Relaxed surfaces of Zr6Os2Re (I4/mmm)

Miller indices refer to the conventional cell with roughly a = 3.3 Å, c = 31.8 Å. A slab's termination, or an adsorbate's site, needn't be the most stable one. Unless it was free, the lattice is the bulk crystal's, which may come from another functional.

A (001) slab (2 Os, 1 Re and 6 Zr atoms), relaxed in r2SCAN with the first 3 atoms held:
9
Lattice="3.3065 0 0 0 3.3065 0 0 0 28.7893" pbc="T T F"
Zr 1.653 1.653 12.78
Os 0 0 14.397
Zr 1.653 1.653 15.989
Zr 0 0 7.525
Os 1.653 1.653 8.981
Zr 0 0 10.717
Zr 0 0 18.093
Re 1.653 1.653 19.77
Zr 0 0 21.243
